Relaxed structures from a DFT study of a free-standing 3.08 nm thick (111) film of Rh (Fm-3m); 14 atomic layers

They can include metastable forms, forms that only their symmetry keeps from distorting, and reference structures, such as a clean host or a free molecule. Many lattices were held, and may come from another functional.

A film (14 Rh atoms), relaxed in PBEsol:
14
Lattice="2.6902 0 0 1.3451 2.3298 0 0 0 43.6" pbc="T T F"
Rh 1.345 0.777 7.711
Rh 0 0 9.84
Rh 2.69 1.553 12
Rh 1.345 0.777 14.183
Rh 0 0 16.361
Rh 2.69 1.553 18.536
Rh 1.345 0.777 20.711
Rh 0 0 22.889
Rh 2.69 1.553 25.064
Rh 1.345 0.777 27.239
Rh 0 0 29.417
Rh 2.69 1.553 31.6
Rh 1.345 0.777 33.76
Rh 0 0 35.889

A film (14 Rh atoms), relaxed in r2SCAN:
14
Lattice="2.6902 0 0 1.3451 2.3298 0 0 0 43.6" pbc="T T F"
Rh 1.345 0.777 7.574
Rh 0 0 9.726
Rh 2.69 1.553 11.904
Rh 1.345 0.777 14.113
Rh 0 0 16.309
Rh 2.69 1.553 18.506
Rh 1.345 0.777 20.701
Rh 0 0 22.899
Rh 2.69 1.553 25.094
Rh 1.345 0.777 27.291
Rh 0 0 29.487
Rh 2.69 1.553 31.696
Rh 1.345 0.777 33.874
Rh 0 0 36.026

A film (14 Rh atoms, net moment 1.1 μB), relaxed in r2SCAN:
14
Lattice="2.6902 0 0 1.3451 2.3298 0 0 0 43.6" pbc="T T F"
Rh 1.345 0.777 7.571
Rh 0 0 9.727
Rh 2.69 1.553 11.907
Rh 1.345 0.777 14.112
Rh 0 0 16.309
Rh 2.69 1.553 18.505
Rh 1.345 0.777 20.701
Rh 0 0 22.899
Rh 2.69 1.553 25.095
Rh 1.345 0.777 27.291
Rh 0 0 29.488
Rh 2.69 1.553 31.693
Rh 1.345 0.777 33.873
Rh 0 0 36.029
